Relaxed surfaces of Zn5TaRh6 (Cmmm)

Miller indices refer to the conventional cell with roughly a = 4.3 Å, b = 12.8 Å, c = 6.0 Å. A slab's termination, or an adsorbate's site, needn't be the most stable one. Unless it was free, the lattice is the bulk crystal's, which may come from another functional.

A (010) slab (12 Rh, 2 Ta and 10 Zn atoms), relaxed in RPBE:
24
Lattice="4.347 0 0 0 6.1527 0 0 0 25.7509" pbc="T T F"
Zn 0 3.076 7.333
Zn 0 0 7.433
Rh 2.174 1.542 7.581
Rh 2.174 4.61 7.581
Rh 0 1.545 9.612
Ta 2.174 3.076 9.627
Rh 0 4.608 9.612
Zn 2.174 0 9.677
Zn 0 0 11.771
Rh 2.174 1.54 11.804
Zn 0 3.076 11.797
Rh 2.174 4.613 11.804
Rh 0 1.54 13.947
Rh 0 4.613 13.947
Zn 2.174 0 13.98
Zn 2.174 3.076 13.954
Zn 0 0 16.074
Rh 2.174 1.545 16.139
Ta 0 3.076 16.124
Rh 2.174 4.608 16.139
Rh 0 1.542 18.17
Rh 0 4.61 18.17
Zn 2.174 0 18.318
Zn 2.174 3.076 18.418

A (010) slab with H added as an adsorbate (1 H, 24 Rh, 4 Ta and 20 Zn atoms), relaxed in RPBE with the first 32 atoms held:
49
Lattice="4.347 6.1527 0 -4.347 6.1527 0 0 0 25.7509" pbc="T T F"
Zn 0 3.076 6.083
Zn 0 9.229 6.083
Zn 0 0 6.183
Zn 0 6.153 6.183
Rh -2.174 4.61 6.331
Rh 2.174 4.61 6.331
Rh -2.174 7.695 6.331
Rh 2.174 7.695 6.331
Rh 0 1.545 8.362
Ta -2.174 3.076 8.377
Ta 2.174 3.076 8.377
Rh 0 4.608 8.362
Zn -2.174 6.153 8.427
Zn 2.174 6.153 8.427
Rh 0 7.698 8.362
Rh 0 10.76 8.362
Zn 0 0 10.521
Zn 0 3.076 10.547
Zn 0 6.153 10.521
Zn 0 9.229 10.547
Rh -2.174 4.613 10.554
Rh 2.174 4.613 10.554
Rh -2.174 7.693 10.554
Rh 2.174 7.693 10.554
Rh 0 1.54 12.697
Zn -2.174 3.076 12.704
Zn 2.174 3.076 12.704
Rh 0 4.613 12.697
Zn -2.174 6.153 12.73
Zn 2.174 6.153 12.73
Rh 0 7.693 12.697
Rh 0 10.765 12.697
Zn 0.001 0.012 14.82
Ta 0.001 3.076 14.849
Zn 0.001 6.141 14.821
Rh -2.169 4.608 14.884
Rh 2.171 4.607 14.887
Rh -2.176 7.699 14.887
Rh 2.177 7.697 14.884
Ta 0 9.229 14.866
Rh 0.004 7.662 16.915
Rh 0.005 10.796 16.914
Rh 0.003 1.582 16.979
Rh 0.003 4.569 16.98
Zn -2.168 6.152 17.07
Zn 2.178 6.153 17.07
Zn -2.108 9.23 17.163
Zn 2.13 9.229 17.162
H 0.249 3.075 17.926

A (010) slab with S added as an adsorbate (24 Rh, 1 S, 4 Ta and 20 Zn atoms), relaxed in RPBE with the first 32 atoms held:
49
Lattice="4.347 6.1527 0 -4.347 6.1527 0 0 0 25.7509" pbc="T T F"
Zn 0 3.076 6.083
Zn 0 9.229 6.083
Zn 0 0 6.183
Zn 0 6.153 6.183
Rh -2.174 4.61 6.331
Rh 2.174 4.61 6.331
Rh -2.174 7.695 6.331
Rh 2.174 7.695 6.331
Rh 0 1.545 8.362
Ta -2.174 3.076 8.377
Ta 2.174 3.076 8.377
Rh 0 4.608 8.362
Zn -2.174 6.153 8.427
Zn 2.174 6.153 8.427
Rh 0 7.698 8.362
Rh 0 10.76 8.362
Zn 0 0 10.521
Zn 0 3.076 10.547
Zn 0 6.153 10.521
Zn 0 9.229 10.547
Rh -2.174 4.613 10.554
Rh 2.174 4.613 10.554
Rh -2.174 7.693 10.554
Rh 2.174 7.693 10.554
Rh 0 1.54 12.697
Zn -2.174 3.076 12.704
Zn 2.174 3.076 12.704
Rh 0 4.613 12.697
Zn -2.174 6.153 12.73
Zn 2.174 6.153 12.73
Rh 0 7.693 12.697
Rh 0 10.765 12.697
Zn 0.002 0.02 14.834
Zn -0.002 6.172 14.834
Ta 0.005 3.075 14.877
Rh -2.174 4.602 14.868
Rh 2.174 4.625 14.862
Rh -2.174 7.686 14.876
Rh 2.174 7.689 14.908
Ta -0.005 9.228 14.877
Rh -0.019 4.618 16.896
Rh 0.019 10.771 16.896
Rh 0.091 1.557 16.988
Rh -0.091 7.709 16.988
Zn 2.174 3.317 17.104
Zn -2.174 5.972 17.062
Zn 2.174 6.195 17.061
Zn 2.174 9.188 17.127
S -2.174 7.701 18.555

A (010) slab with S added as an adsorbate (24 Rh, 1 S, 4 Ta and 20 Zn atoms), relaxed in RPBE with the first 32 atoms held:
49
Lattice="4.347 6.1527 0 -4.347 6.1527 0 0 0 25.7509" pbc="T T F"
Zn 0 3.076 6.083
Zn 0 9.229 6.083
Zn 0 0 6.183
Zn 0 6.153 6.183
Rh -2.174 4.61 6.331
Rh 2.174 4.61 6.331
Rh -2.174 7.695 6.331
Rh 2.174 7.695 6.331
Rh 0 1.545 8.362
Ta -2.174 3.076 8.377
Ta 2.174 3.076 8.377
Rh 0 4.608 8.362
Zn -2.174 6.153 8.427
Zn 2.174 6.153 8.427
Rh 0 7.698 8.362
Rh 0 10.76 8.362
Zn 0 0 10.521
Zn 0 3.076 10.547
Zn 0 6.153 10.521
Zn 0 9.229 10.547
Rh -2.174 4.613 10.554
Rh 2.174 4.613 10.554
Rh -2.174 7.693 10.554
Rh 2.174 7.693 10.554
Rh 0 1.54 12.697
Zn -2.174 3.076 12.704
Zn 2.174 3.076 12.704
Rh 0 4.613 12.697
Zn -2.174 6.153 12.73
Zn 2.174 6.153 12.73
Rh 0 7.693 12.697
Rh 0 10.765 12.697
Ta -0.002 3.076 14.836
Zn -0.005 6.147 14.811
Zn 4.342 6.159 14.811
Rh -2.156 4.614 14.876
Rh 2.147 4.604 14.919
Rh -2.2 7.702 14.919
Rh 2.191 7.691 14.876
Ta 0.003 9.229 14.869
Rh 0.035 7.65 16.905
Rh 0.035 10.808 16.905
Rh -0.033 1.547 17.007
Rh -0.033 4.606 17.007
Zn -2.164 6.146 17.091
Zn 2.183 6.159 17.091
Zn -2.029 9.229 17.198
Zn 2.116 9.229 17.156
S 0.487 3.076 18.69

A (010) slab with S added as an adsorbate (24 Rh, 1 S, 4 Ta and 20 Zn atoms), relaxed in RPBE with the first 32 atoms held:
49
Lattice="4.347 6.1527 0 -4.347 6.1527 0 0 0 25.7509" pbc="T T F"
Zn 0 3.076 6.083
Zn 0 9.229 6.083
Zn 0 0 6.183
Zn 0 6.153 6.183
Rh -2.174 4.61 6.331
Rh 2.174 4.61 6.331
Rh -2.174 7.695 6.331
Rh 2.174 7.695 6.331
Rh 0 1.545 8.362
Ta -2.174 3.076 8.377
Ta 2.174 3.076 8.377
Rh 0 4.608 8.362
Zn -2.174 6.153 8.427
Zn 2.174 6.153 8.427
Rh 0 7.698 8.362
Rh 0 10.76 8.362
Zn 0 0 10.521
Zn 0 3.076 10.547
Zn 0 6.153 10.521
Zn 0 9.229 10.547
Rh -2.174 4.613 10.554
Rh 2.174 4.613 10.554
Rh -2.174 7.693 10.554
Rh 2.174 7.693 10.554
Rh 0 1.54 12.697
Zn -2.174 3.076 12.704
Zn 2.174 3.076 12.704
Rh 0 4.613 12.697
Zn -2.174 6.153 12.73
Zn 2.174 6.153 12.73
Rh 0 7.693 12.697
Rh 0 10.765 12.697
Ta 0 3.076 14.822
Zn 0 6.158 14.804
Zn 0 12.3 14.803
Rh -2.145 4.608 14.903
Rh 2.145 4.608 14.903
Rh -2.202 7.697 14.904
Rh 2.202 7.697 14.904
Ta 0 9.229 14.866
Rh 0 7.67 16.906
Rh 0 10.788 16.906
Rh 0 1.507 16.998
Rh 0 4.645 16.999
Zn -2.173 6.153 17.092
Zn 2.173 6.153 17.092
Zn -2.113 9.229 17.19
Zn 2.113 9.229 17.19
S 0 3.076 18.682
